Relaxed structures from a DFT study of C on B's site beside a vacancy of N in free-standing monolayer h-BN

They can include metastable forms and reference structures, such as a clean host or a free molecule. Learned potentials proposed many of the starting structures, and made any amorphous part.

A slab (B80CN80, charge -1, net moment 1 μB), relaxed in r2SCAN+rVV10:
161
Lattice="22.4948 0 0 -11.2474 19.4811 0 0 0 16" pbc="T T F"
C 11.248 19.411 7.657
N -10.066 18.698 7.89
N 10.067 18.698 7.89
B 11.248 15.106 8.048
N 11.248 16.528 7.96
B 10.02 17.27 7.979
B 12.476 17.27 7.979
B 2.385 0.009 8.065
B 20.112 0.009 8.065
N 9.997 14.392 8.097
N 12.499 14.392 8.097
B 8.756 15.132 8.105
B 13.74 15.132 8.105
N -8.762 16.568 8.069
N -6.274 16.6 8.143
N 6.276 16.6 8.142
N 8.764 16.568 8.069
B -7.536 17.324 8.103
B 7.537 17.324 8.102
N -7.575 18.764 8.113
N 7.576 18.764 8.112
B 4.92 0.001 8.175
B 7.454 0.002 8.208
B 9.984 0.002 8.218
B 12.512 0.002 8.218
B 15.042 0.002 8.208
B 17.576 0.001 8.174
N 2.285 1.441 8.206
N 4.892 1.441 8.22
N 7.445 1.442 8.234
N 9.982 1.442 8.24
N 12.514 1.442 8.239
N 15.051 1.442 8.233
N 17.604 1.441 8.219
N 20.211 1.442 8.206
B 3.583 2.146 8.242
B 18.913 2.146 8.242
B 6.164 2.151 8.245
B 16.332 2.151 8.245
B 8.746 10.801 8.24
B 11.248 10.796 8.229
B 13.751 10.801 8.241
N 8.746 12.242 8.198
N 11.248 12.234 8.179
N 13.75 12.242 8.199
N -6.249 12.262 8.231
N 6.25 12.262 8.229
B -5.005 12.997 8.228
B -2.504 13.008 8.249
B 2.505 13.008 8.247
B 5.006 12.997 8.226
B 7.501 12.977 8.193
B 9.997 12.958 8.158
B 12.499 12.958 8.158
B 14.995 12.977 8.194
N -7.502 14.417 8.155
N -5.008 14.439 8.197
N -2.506 14.45 8.221
N 2.507 14.45 8.22
N 5.01 14.439 8.195
N 7.504 14.417 8.153
N 0.001 14.453 8.228
B -6.264 15.158 8.163
B -3.762 15.167 8.2
B -1.254 15.171 8.216
B 1.255 15.171 8.216
B 3.763 15.167 8.199
B 6.265 15.158 8.162
N -3.768 16.609 8.187
N -1.256 16.612 8.203
N 1.257 16.612 8.203
N 3.769 16.609 8.186
B -5.03 17.327 8.17
B -2.516 17.329 8.198
B 0.001 17.329 8.204
B 2.518 17.329 8.197
B 5.032 17.327 8.169
N -5.049 18.768 8.185
N -2.524 18.77 8.205
N 0.001 18.77 8.21
N 2.525 18.77 8.205
N 5.05 18.768 8.184
B -0.919 2.197 8.261
B 0.92 2.198 8.261
B 8.711 2.153 8.251
B 11.248 2.154 8.253
B 13.785 2.153 8.251
N 3.687 3.597 8.288
N 6.203 3.594 8.279
N 8.725 3.595 8.277
N 11.248 3.595 8.277
N 13.771 3.595 8.277
N 16.293 3.594 8.279
N 18.809 3.597 8.289
N -1.206 3.659 8.302
N 1.207 3.659 8.301
B -2.447 4.34 8.306
B 2.448 4.339 8.305
B 4.942 4.309 8.294
B 7.462 4.309 8.288
B 9.986 4.309 8.286
B 12.51 4.309 8.286
B 15.034 4.309 8.288
B 17.554 4.309 8.295
B 0.001 4.411 8.322
N -2.482 5.798 8.327
N 0.001 5.848 8.343
N 2.484 5.798 8.326
N 4.973 5.763 8.313
N 7.479 5.755 8.304
N 9.991 5.752 8.299
N 12.505 5.752 8.3
N 15.017 5.755 8.304
N 17.523 5.763 8.314
B -3.728 6.5 8.323
B -1.248 6.537 8.338
B 1.249 6.537 8.338
B 3.73 6.5 8.322
B 6.225 6.477 8.309
B 8.734 6.471 8.301
B 11.248 6.469 8.298
B 13.762 6.471 8.302
B 16.271 6.477 8.31
N 6.238 7.926 8.307
N 8.741 7.916 8.296
N 11.248 7.913 8.291
N 13.755 7.916 8.296
N 16.258 7.926 8.309
N -3.742 7.95 8.325
N -1.25 7.982 8.339
N 1.251 7.982 8.338
N 3.743 7.95 8.324
B 7.489 8.641 8.292
B 9.994 8.633 8.281
B 12.502 8.634 8.282
B 15.007 8.641 8.293
B -4.991 8.659 8.309
B -2.499 8.684 8.325
B 0.001 8.694 8.333
B 2.5 8.684 8.324
B 4.992 8.659 8.308
N -4.996 10.106 8.291
N -2.501 10.129 8.308
N 0.001 10.137 8.315
N 2.502 10.129 8.307
N 4.998 10.106 8.289
N 7.494 10.086 8.268
N 9.996 10.076 8.252
N 12.5 10.076 8.253
N 15.002 10.086 8.27
B -6.247 10.818 8.264
B -3.751 10.839 8.286
B 3.753 10.839 8.284
B 6.248 10.818 8.263
B -1.251 10.85 8.298
B 1.252 10.85 8.298
N -3.753 12.282 8.256
N -1.251 12.293 8.269
N 1.252 12.293 8.269
N 3.754 12.282 8.255
B 0.001 13.012 8.255

A slab (B80CN80, charge -1, net moment 1 μB), relaxed in r2SCAN+rVV10:
161
Lattice="22.4948 0 0 -11.2474 19.4811 0 0 0 16" pbc="T T F"
B 7.453 0 7.513
B 9.984 0 7.504
B 12.513 0 7.504
B 15.043 0 7.515
N 2.3 1.441 7.513
N 4.897 1.441 7.51
N 7.447 1.442 7.492
N 9.983 1.442 7.486
N 12.514 1.442 7.486
N 15.049 1.442 7.492
N 17.599 1.442 7.511
N 20.197 1.442 7.512
B 3.592 2.143 7.532
B 18.903 2.144 7.531
B -0.953 2.175 7.538
B 0.952 2.172 7.543
B 6.168 2.151 7.508
B 8.713 2.154 7.496
B 11.248 2.155 7.493
B 13.783 2.154 7.495
B 16.329 2.151 7.508
N 6.204 3.596 7.538
N 8.725 3.598 7.52
N 11.248 3.598 7.516
N 13.771 3.598 7.519
N 16.292 3.597 7.535
B 9.986 4.313 7.541
B 12.51 4.313 7.54
N -5.05 18.767 7.544
N -2.524 18.767 7.52
N 0.001 18.767 7.516
N 2.526 18.767 7.522
N 5.052 18.767 7.548
B 4.917 0 7.554
B 17.58 0 7.556
N 3.687 3.595 7.603
N 18.809 3.595 7.599
B 4.944 4.308 7.606
B 7.463 4.312 7.556
B 15.033 4.312 7.553
B 17.552 4.308 7.602
N 7.479 5.757 7.616
N 9.991 5.757 7.595
N 12.505 5.757 7.593
N 15.017 5.758 7.612
B 8.735 6.476 7.635
B 11.248 6.476 7.625
B 13.761 6.476 7.632
N -3.769 16.607 7.615
N -1.256 16.608 7.593
N 1.258 16.608 7.595
N 3.771 16.607 7.62
B -5.033 17.327 7.613
B -2.517 17.326 7.573
B 0.001 17.326 7.565
B 2.519 17.326 7.576
B 5.035 17.327 7.618
N -7.578 18.768 7.647
B 2.376 0.007 7.72
B 20.122 0.007 7.721
N 4.973 5.759 7.688
N 17.523 5.759 7.683
B 6.225 6.477 7.678
B 16.271 6.477 7.673
N 6.238 7.925 7.732
N 8.741 7.921 7.698
N 11.248 7.919 7.69
N 13.754 7.921 7.694
N 16.258 7.926 7.726
B 7.49 8.645 7.735
B 9.995 8.641 7.724
B 12.501 8.642 7.722
B 15.006 8.645 7.73
B -2.504 13.003 7.747
B 0.001 13.005 7.749
N -5.01 14.44 7.724
N -2.506 14.445 7.692
N 0.001 14.447 7.687
N 2.508 14.445 7.696
N 5.011 14.44 7.731
B -6.266 15.163 7.742
B -3.762 15.165 7.676
B -1.254 15.166 7.657
B 1.256 15.167 7.659
B 3.764 15.166 7.682
B 6.268 15.164 7.749
N -6.277 16.604 7.693
N 6.279 16.605 7.698
B -7.541 17.331 7.736
B 7.543 17.331 7.741
N 7.58 18.769 7.65
N -1.204 3.616 7.808
N 1.205 3.614 7.813
B -2.45 4.316 7.761
B 2.45 4.314 7.766
N -2.481 5.775 7.835
N 2.482 5.774 7.84
B -3.727 6.487 7.776
B 3.728 6.487 7.781
N -3.741 7.939 7.806
N 3.742 7.938 7.811
B -4.99 8.655 7.773
B -2.498 8.671 7.848
B 4.991 8.654 7.779
N -4.996 10.102 7.786
N -2.5 10.117 7.829
N 2.501 10.117 7.833
N 4.997 10.102 7.792
N 7.495 10.09 7.777
N 9.997 10.084 7.785
N 12.499 10.084 7.782
N 15.001 10.09 7.771
B -6.247 10.821 7.781
B -3.75 10.833 7.796
B -1.25 10.84 7.824
B 1.252 10.84 7.826
B 3.752 10.833 7.802
B 6.249 10.821 7.788
B 8.747 10.812 7.801
B 11.248 10.808 7.816
B 13.749 10.812 7.797
N -6.251 12.266 7.785
N -3.752 12.277 7.769
N -1.251 12.284 7.776
N 1.252 12.284 7.778
N 3.754 12.278 7.774
N 6.252 12.266 7.792
N 8.749 12.254 7.84
N 13.748 12.254 7.835
B -5.005 12.997 7.76
B 2.505 13.003 7.751
B 5.007 12.997 7.767
B 7.504 12.988 7.817
B 14.992 12.988 7.811
N -7.507 14.43 7.808
N 7.509 14.43 7.814
B 0.001 4.374 7.873
N 0 5.813 7.934
B -1.247 6.513 7.9
B 1.248 6.513 7.903
N -1.25 7.96 7.898
N 1.251 7.96 7.901
B 0.001 8.677 7.893
B 2.499 8.671 7.853
N 0.001 10.122 7.857
N 11.248 12.248 7.877
B 9.999 12.978 7.888
B 12.497 12.978 7.885
N 10 14.414 7.941
N 12.497 14.414 7.938
B 8.762 15.156 7.876
B 13.735 15.155 7.871
N -8.769 16.593 7.857
N 8.771 16.594 7.862
B 11.248 15.142 8.001
B 10.022 17.323 8.008
B 12.475 17.322 8.006
N 11.249 16.567 8.097
N -10.056 18.753 8.066
N 10.059 18.754 8.067
C 11.25 19.452 8.514

A slab (B80CN80, charge -1, net moment 1 μB), relaxed in HSE06:
161
Lattice="22.4557 0 0 -11.2278 19.4472 0 0 0 16" pbc="T T F"
B 7.439 0.001 7.515
B 9.966 0.001 7.506
B 12.491 0.001 7.506
B 15.017 0.001 7.516
N 2.292 1.44 7.517
N 4.886 1.44 7.514
N 7.433 1.44 7.495
N 9.964 1.44 7.49
N 12.492 1.44 7.49
N 15.023 1.44 7.495
N 17.57 1.44 7.513
N 20.163 1.441 7.517
B 3.584 2.139 7.536
B 6.155 2.147 7.511
B 16.301 2.147 7.51
B 18.872 2.14 7.534
B -0.952 2.174 7.545
B 0.95 2.172 7.547
B 8.697 2.151 7.499
B 11.228 2.152 7.496
B 13.759 2.151 7.498
N 6.192 3.59 7.54
N 8.709 3.592 7.522
N 11.228 3.592 7.518
N 13.746 3.592 7.521
N 16.264 3.591 7.538
B 9.968 4.306 7.543
B 12.488 4.306 7.542
N -5.043 18.735 7.546
N -2.521 18.735 7.522
N 0 18.735 7.517
N 2.521 18.735 7.523
N 5.044 18.735 7.548
B 4.906 0 7.556
B 17.55 0 7.558
N 3.68 3.589 7.606
N 18.776 3.589 7.602
B 4.935 4.301 7.608
B 7.449 4.304 7.557
B 15.006 4.304 7.555
B 17.521 4.301 7.604
N 7.465 5.748 7.616
N 9.973 5.747 7.595
N 12.483 5.747 7.594
N 14.99 5.748 7.613
B 8.719 6.465 7.635
B 11.228 6.465 7.626
B 13.737 6.465 7.633
N -3.764 16.579 7.615
N -1.255 16.58 7.592
N 1.255 16.58 7.593
N 3.764 16.579 7.618
B -5.026 17.297 7.615
B -2.514 17.296 7.573
B 0 17.296 7.564
B 2.514 17.296 7.574
B 5.026 17.297 7.617
B 2.368 0.007 7.726
B 20.089 0.007 7.728
N 4.964 5.749 7.688
N 17.492 5.75 7.683
B 6.214 6.466 7.678
B 16.242 6.467 7.674
N 6.227 7.912 7.733
N 8.726 7.907 7.698
N 11.228 7.906 7.691
N 13.73 7.907 7.695
N 16.229 7.912 7.728
B 7.477 8.63 7.736
B 9.977 8.627 7.725
B 12.479 8.627 7.724
B 14.979 8.63 7.732
B -2.5 12.981 7.747
B 0 12.983 7.748
B 2.5 12.981 7.75
N -5.002 14.416 7.726
N -2.502 14.421 7.691
N 0 14.423 7.685
N 2.503 14.421 7.694
N 5.002 14.416 7.73
B -6.256 15.138 7.745
B -3.757 15.14 7.677
B -1.253 15.141 7.655
B 1.253 15.141 7.656
B 3.758 15.14 7.68
B 6.257 15.138 7.749
N -6.267 16.576 7.694
N 6.268 16.577 7.698
B -7.529 17.301 7.739
B 7.53 17.302 7.742
N -7.568 18.737 7.65
N 7.569 18.737 7.653
N -1.203 3.612 7.803
N 1.203 3.61 7.806
B -2.447 4.31 7.759
B 2.446 4.309 7.763
N -2.478 5.766 7.832
N 2.478 5.765 7.836
B -3.722 6.477 7.776
B 3.722 6.477 7.78
N -3.735 7.926 7.807
N 3.735 7.926 7.811
B -4.982 8.641 7.775
B 4.983 8.64 7.78
B -2.494 8.657 7.849
N -4.988 10.085 7.789
N -2.496 10.101 7.83
N 2.496 10.101 7.834
N 4.988 10.085 7.793
N 7.482 10.073 7.779
N 9.979 10.067 7.788
N 12.477 10.067 7.786
N 14.974 10.073 7.774
B -6.237 10.803 7.785
B -3.744 10.815 7.798
B -1.249 10.822 7.825
B 1.249 10.822 7.827
B 3.745 10.815 7.803
B 6.238 10.803 7.79
B 8.731 10.793 7.804
B 11.228 10.79 7.82
B 13.725 10.793 7.801
N -6.24 12.245 7.789
N 6.241 12.245 7.794
N 8.733 12.232 7.844
N 13.723 12.232 7.84
N -3.747 12.257 7.77
N -1.249 12.264 7.776
N 1.25 12.264 7.778
N 3.747 12.257 7.775
B -4.998 12.975 7.763
B 4.998 12.976 7.767
B 7.491 12.966 7.82
B 14.965 12.966 7.816
N -7.494 14.405 7.812
N 7.495 14.405 7.816
B 0 4.368 7.864
N 0 5.804 7.926
B -1.246 6.504 7.896
B 1.246 6.503 7.898
N -1.248 7.948 7.896
N 1.248 7.948 7.898
B 0 8.663 7.892
B 2.494 8.657 7.852
N 0 10.106 7.857
N 11.228 12.227 7.882
B 9.981 12.955 7.893
B 12.475 12.955 7.891
N 9.981 14.389 7.945
N 12.475 14.389 7.944
B 8.746 15.13 7.879
B 13.71 15.13 7.876
N -8.755 16.565 7.862
N 8.756 16.565 7.865
B 11.228 15.116 8.006
B 10.004 17.293 8.013
B 12.452 17.293 8.012
N 11.228 16.538 8.101
N -10.042 18.72 8.071
N 10.043 18.721 8.073
C 11.229 19.421 8.51

A slab (B80CN80, charge -2), relaxed in r2SCAN+rVV10:
161
Lattice="22.4948 0 0 -11.2474 19.4811 0 0 0 16" pbc="T T F"
N 9.992 14.383 7.349
B 8.739 15.11 7.337
N 8.73 16.531 7.324
N 6.241 12.245 7.435
N 8.744 12.231 7.415
N 11.251 12.232 7.431
B 4.995 12.981 7.429
B 7.493 12.959 7.399
B 9.996 12.954 7.395
B 12.499 12.965 7.431
N 2.496 14.443 7.435
N 4.993 14.421 7.398
N 7.486 14.392 7.356
N 12.497 14.399 7.401
B 6.247 15.137 7.373
B 11.243 15.116 7.365
B 3.751 15.158 7.419
B 13.725 15.162 7.43
N 11.24 16.532 7.359
N -8.784 16.605 7.44
N 3.755 16.599 7.432
N 6.248 16.573 7.378
B 9.987 17.24 7.35
B 5.018 17.319 7.428
B 7.508 17.292 7.371
B 12.443 17.331 7.422
N 9.99 18.628 7.394
N 7.528 18.72 7.427
B 12.517 0.002 7.547
B 15.044 -0.001 7.532
N 4.994 10.096 7.548
N 7.495 10.078 7.518
N 10.002 10.071 7.507
N 12.508 10.075 7.521
N 15.008 10.087 7.545
B -6.244 10.825 7.533
B -3.751 10.842 7.547
B 3.745 10.827 7.528
B 6.244 10.806 7.498
B 8.748 10.794 7.478
B 11.254 10.794 7.485
B 13.757 10.804 7.51
N 13.751 12.247 7.468
N -6.253 12.273 7.494
N -3.757 12.29 7.501
N -1.256 12.296 7.499
N 1.245 12.289 7.487
N 3.744 12.27 7.465
B -5.009 13.006 7.488
B -2.509 13.011 7.489
B -0.005 13.01 7.48
B 2.497 13 7.46
B 14.99 12.992 7.47
N -7.513 14.437 7.454
N -5.016 14.451 7.475
N -2.513 14.456 7.473
N -0.007 14.453 7.459
B -6.273 15.174 7.471
B -3.768 15.175 7.48
B -1.26 15.174 7.471
B 1.248 15.169 7.451
N -6.284 16.616 7.487
N -3.774 16.617 7.496
N -1.261 16.615 7.486
N 1.25 16.61 7.465
B -7.551 17.347 7.489
B -5.038 17.338 7.513
B -2.52 17.334 7.509
B -0.003 17.331 7.493
B 2.511 17.326 7.469
N -10.111 18.768 7.477
N -7.584 18.785 7.543
N -2.522 18.774 7.547
N 0.001 18.77 7.531
N 2.522 18.765 7.513
N 5.037 18.758 7.483
B 8.802 19.438 7.464
B 6.32 19.479 7.507
C 11.119 19.456 7.484
B 2.368 0.045 7.571
B 4.917 0.016 7.589
B 7.456 0.008 7.578
B 9.988 0.005 7.562
B -0.462 1.4 7.647
N 7.462 1.447 7.627
N 9.995 1.444 7.604
N 12.529 1.441 7.593
N 15.073 1.436 7.597
N 17.647 1.431 7.617
N 20.275 1.355 7.605
B 13.811 2.149 7.614
B 16.379 2.141 7.641
B 8.727 2.157 7.631
B 11.266 2.154 7.614
N 11.266 3.595 7.639
N 13.796 3.591 7.645
B 10.003 4.309 7.648
B 12.535 4.305 7.643
N 12.523 5.749 7.639
N 10.005 5.752 7.641
B 8.746 6.47 7.64
B 11.266 6.466 7.623
B 13.786 6.464 7.641
N 6.243 7.925 7.641
N 8.75 7.914 7.599
N 11.26 7.91 7.588
N 13.768 7.913 7.606
N 16.27 7.923 7.643
B 7.494 8.636 7.585
B 10.004 8.63 7.564
B 12.516 8.63 7.571
B 15.022 8.637 7.597
B -4.981 8.661 7.63
B 4.989 8.651 7.631
N -4.996 10.113 7.564
N -2.501 10.135 7.583
N -0.001 10.139 7.594
N 2.497 10.123 7.579
B -1.253 10.85 7.557
B 1.247 10.845 7.551
N -5.049 18.777 7.557
N 2.346 1.479 7.703
N 4.919 1.454 7.664
B 19.027 2.134 7.725
B 3.622 2.168 7.733
B 6.184 2.16 7.668
N 6.215 3.603 7.706
N 8.739 3.598 7.658
N 16.329 3.585 7.694
B 7.473 4.312 7.682
B 15.072 4.298 7.673
N 15.038 5.748 7.676
N 7.49 5.757 7.676
B 6.23 6.477 7.694
B 16.3 6.465 7.7
N 3.743 7.949 7.706
N -3.738 7.961 7.69
B -2.493 8.686 7.677
B 0 8.693 7.706
B 2.494 8.677 7.68
B 1.008 2.241 7.829
N 3.695 3.615 7.81
B 4.946 4.318 7.762
B 17.615 4.285 7.795
N 4.981 5.77 7.762
N 17.544 5.755 7.781
B -3.708 6.503 7.796
B 3.725 6.497 7.799
N -1.246 7.993 7.763
N 1.251 7.982 7.757
N 18.864 3.584 7.911
N -2.478 5.828 7.938
N 2.488 5.804 7.92
B -1.241 6.543 7.927
B 1.236 6.532 7.906
B 2.432 4.341 7.951
N 0.005 5.857 8.039
N 1.199 3.664 8.093
B -2.391 4.359 8.218
B -0.065 4.396 8.32
N -1.24 3.774 8.676

A slab (B80CN80, charge -2), relaxed in HSE06:
161
Lattice="22.4557 0 0 -11.2278 19.4472 0 0 0 16" pbc="T T F"
N 7.471 14.369 7.341
N 9.973 14.36 7.331
B 8.722 15.085 7.321
N 8.713 16.504 7.312
N 11.22 16.505 7.349
B 9.968 17.213 7.342
N 6.228 12.225 7.426
N 8.727 12.211 7.396
N 11.23 12.213 7.417
B 7.478 12.938 7.383
B 9.978 12.933 7.377
B 12.476 12.944 7.426
B 4.985 12.96 7.431
N 4.982 14.398 7.399
N 12.474 14.376 7.395
B 3.744 15.134 7.431
B 6.235 15.113 7.366
B 11.223 15.091 7.353
B 13.7 15.138 7.434
N 6.235 16.546 7.374
N -8.77 16.578 7.445
N 3.748 16.572 7.443
B 5.009 17.291 7.433
B 7.494 17.264 7.365
B 12.42 17.305 7.421
N 9.972 18.597 7.392
N 7.513 18.689 7.427
B 15.017 0.001 7.543
B 17.537 0 7.513
B 9.986 8.616 7.55
N 7.481 10.062 7.503
N 9.983 10.055 7.49
N 12.485 10.059 7.517
B 3.737 10.81 7.546
B 6.231 10.788 7.491
B 8.731 10.776 7.46
B 11.234 10.777 7.473
B 13.732 10.787 7.518
N 13.726 12.228 7.474
N -6.244 12.254 7.526
N 1.242 12.271 7.529
N 3.736 12.251 7.48
B -5.002 12.986 7.529
B -2.506 12.992 7.542
B -0.007 12.99 7.527
B 2.491 12.98 7.487
B 14.962 12.972 7.488
N -7.502 14.414 7.469
N -5.009 14.428 7.511
N -2.51 14.433 7.519
N -0.008 14.431 7.501
N 2.49 14.42 7.459
B -1.259 15.15 7.512
B 1.244 15.145 7.482
B -6.264 15.15 7.494
B -3.763 15.151 7.518
N -6.275 16.59 7.506
N -3.769 16.591 7.526
N -1.26 16.589 7.518
N 1.246 16.584 7.49
B -7.54 17.319 7.499
B -5.031 17.311 7.534
B -2.517 17.306 7.537
B -0.004 17.303 7.519
B 2.506 17.298 7.486
N -10.096 18.738 7.479
N 2.517 18.735 7.528
N 5.028 18.727 7.49
B 8.787 19.405 7.466
C 11.098 19.423 7.488
B 2.36 0.046 7.576
B 4.906 0.017 7.598
B 7.442 0.01 7.592
B 9.97 0.007 7.577
B 12.494 0.004 7.562
N 7.447 1.447 7.633
N 9.977 1.444 7.612
N 12.507 1.441 7.603
N 15.047 1.436 7.608
N 17.619 1.431 7.627
N 20.243 1.352 7.611
B 13.787 2.147 7.623
B 8.71 2.155 7.635
B 11.246 2.152 7.62
N 11.246 3.591 7.64
B 9.985 4.303 7.644
B 12.513 4.299 7.645
N 9.987 5.744 7.632
N 12.501 5.741 7.639
B 8.729 6.46 7.628
B 11.245 6.456 7.617
B 13.761 6.454 7.648
N 6.23 7.912 7.634
N 8.733 7.901 7.583
N 11.239 7.898 7.579
N 13.743 7.9 7.613
B 4.979 8.638 7.635
B 7.479 8.622 7.573
B 12.493 8.617 7.569
B 14.995 8.624 7.617
N -4.989 10.099 7.612
N -2.498 10.121 7.646
N 2.491 10.108 7.611
N 4.983 10.08 7.552
N 14.98 10.072 7.566
B -6.235 10.809 7.567
B -3.746 10.827 7.602
B -1.252 10.835 7.617
B 1.244 10.829 7.596
N -3.752 12.271 7.554
N -1.256 12.278 7.556
N -5.042 18.747 7.572
N -2.519 18.744 7.567
N 0.001 18.74 7.551
N -7.573 18.755 7.551
B -0.473 1.395 7.654
N 2.339 1.478 7.708
N 4.908 1.453 7.669
B 16.352 2.139 7.653
B 18.996 2.13 7.735
B 3.614 2.166 7.737
B 6.171 2.158 7.671
N 6.202 3.598 7.704
N 8.723 3.594 7.655
N 13.772 3.586 7.652
N 16.302 3.58 7.708
B 7.459 4.306 7.678
B 15.047 4.292 7.685
N 7.475 5.749 7.667
N 15.011 5.74 7.69
B 6.217 6.467 7.689
B 16.271 6.455 7.725
N 3.736 7.936 7.721
N 16.24 7.912 7.674
N -3.733 7.951 7.742
B -4.974 8.649 7.675
B -2.491 8.675 7.736
B 2.488 8.664 7.709
N -0.003 10.125 7.651
B 1.005 2.235 7.834
N 3.686 3.61 7.813
B 4.935 4.312 7.762
B 17.586 4.278 7.815
N 17.512 5.747 7.81
N 4.971 5.761 7.762
B -3.703 6.494 7.84
B 3.717 6.487 7.809
N -1.245 7.983 7.821
N 1.248 7.971 7.797
B -0.001 8.681 7.759
N 18.832 3.578 7.927
N 2.482 5.794 7.935
B 1.233 6.523 7.938
B 2.426 4.334 7.958
N -2.476 5.821 7.983
B -1.24 6.534 7.975
N 1.196 3.656 8.099
N 0.004 5.85 8.076
B -2.388 4.352 8.241
B -0.065 4.388 8.336
N -1.237 3.763 8.688

A slab (B80CN80, charge +2), relaxed in HSE06:
161
Lattice="22.4557 0 0 -11.2278 19.4472 0 0 0 16" pbc="T T F"
N 2.485 1.421 7.992
N 4.985 1.436 7.991
N 7.482 1.438 7.988
N 9.979 1.438 7.985
N 12.477 1.438 7.985
N 14.975 1.438 7.987
N 17.472 1.436 7.99
N 19.972 1.421 7.991
B 1.39 2.223 7.988
B 3.777 2.169 7.988
B 6.25 2.162 7.987
B 8.738 2.16 7.986
B 11.228 2.159 7.985
B 13.719 2.16 7.985
B 16.206 2.162 7.986
B 18.679 2.169 7.987
B 21.066 2.223 7.987
N -1.225 3.581 7.981
N 1.226 3.581 7.983
N 3.74 3.594 7.984
N 6.237 3.597 7.985
N 8.733 3.598 7.984
N 11.228 3.598 7.984
N 13.724 3.598 7.983
N 16.22 3.597 7.982
N 18.716 3.594 7.981
B 0 4.347 7.98
B 2.522 4.334 7.982
B 5.007 4.327 7.984
B 7.494 4.322 7.985
B 9.983 4.32 7.985
B 12.473 4.32 7.985
B 14.962 4.322 7.983
B 17.45 4.327 7.981
B 19.935 4.334 7.979
N -2.492 5.751 7.977
N 0 5.752 7.978
N 2.493 5.751 7.98
N 4.991 5.757 7.983
N 7.486 5.758 7.987
N 9.981 5.758 7.988
N 12.476 5.758 7.987
N 14.97 5.758 7.984
N 17.466 5.757 7.98
B -1.253 6.491 7.977
B 1.254 6.491 7.979
B 3.754 6.486 7.982
B 6.247 6.484 7.987
B 8.737 6.481 7.99
B 11.228 6.479 7.991
B 13.719 6.481 7.988
B 16.21 6.484 7.984
B 18.702 6.486 7.979
N -3.743 7.917 7.981
N -1.248 7.915 7.979
N 1.249 7.915 7.98
N 3.744 7.917 7.985
N 6.239 7.919 7.991
N 8.734 7.919 7.996
N 11.228 7.919 7.997
N 13.723 7.919 7.994
N 16.217 7.919 7.987
B -2.5 8.645 7.981
B 0 8.646 7.981
B 2.501 8.645 7.984
B 4.996 8.643 7.991
B 7.49 8.64 7.997
B 9.982 8.638 8.001
B 12.474 8.638 7.999
B 14.967 8.64 7.994
B 17.46 8.643 7.987
N -4.992 10.081 7.992
N -2.497 10.079 7.986
N 0 10.078 7.985
N 2.497 10.079 7.989
N 4.993 10.081 7.996
N 7.487 10.08 8.004
N 9.981 10.079 8.008
N 12.475 10.079 8.007
N 14.969 10.08 8
B -3.746 10.803 7.991
B -1.249 10.804 7.987
B 1.25 10.804 7.988
B 3.747 10.803 7.995
B 6.242 10.801 8.003
B 8.735 10.796 8.01
B 11.228 10.794 8.012
B 13.722 10.796 8.007
B 16.214 10.801 7.999
N -6.243 12.244 8.005
N -3.746 12.243 7.995
N -1.249 12.242 7.99
N 1.249 12.242 7.992
N 3.747 12.243 7.999
N 6.243 12.244 8.009
N 8.735 12.241 8.016
N 11.228 12.239 8.018
N 13.721 12.241 8.014
B 9.981 12.949 8.02
B 12.476 12.949 8.019
B -4.994 12.962 8.001
B -2.497 12.963 7.994
B 0 12.964 7.992
B 2.498 12.963 7.996
B 4.994 12.962 8.006
B 7.49 12.959 8.015
B 14.967 12.959 8.011
N -7.496 14.41 8.014
N -4.999 14.407 8.004
N -2.5 14.405 7.995
N 0 14.404 7.993
N 2.5 14.405 7.998
N 4.999 14.407 8.008
N 7.497 14.41 8.017
N 9.983 14.401 8.023
N 12.473 14.401 8.021
B -6.243 15.12 8.009
B -3.746 15.123 7.999
B -1.249 15.124 7.994
B 1.249 15.124 7.995
B 3.747 15.123 8.002
B 6.243 15.12 8.012
B 8.74 15.117 8.02
B 11.228 15.095 8.022
B 13.716 15.117 8.017
N -8.756 16.581 8.015
N -6.255 16.57 8.007
N -3.753 16.567 7.998
N -1.251 16.566 7.992
N 1.251 16.566 7.993
N 3.753 16.567 8
N 6.255 16.57 8.01
N 8.756 16.581 8.017
N 11.228 16.56 8.018
B -7.492 17.275 8.008
B -4.994 17.282 8.001
B -2.497 17.284 7.994
B 0 17.285 7.991
B 2.498 17.284 7.995
B 4.995 17.282 8.003
B 7.493 17.275 8.011
B 10.002 17.261 8.014
B 12.454 17.261 8.013
N -7.522 18.729 8.003
N -5.007 18.727 7.997
N -2.502 18.726 7.991
N 0 18.726 7.989
N 2.503 18.726 7.992
N 5.008 18.727 7.998
N 7.522 18.729 8.004
N -10.067 18.771 8.005
N 10.068 18.771 8.006
B -8.739 19.435 8
B -6.24 19.443 7.997
B -3.744 19.445 7.992
B -1.248 19.445 7.988
B 1.248 19.445 7.988
B 3.744 19.445 7.992
B 6.241 19.443 7.997
B 8.74 19.435 8
C 11.228 19.44 8.001
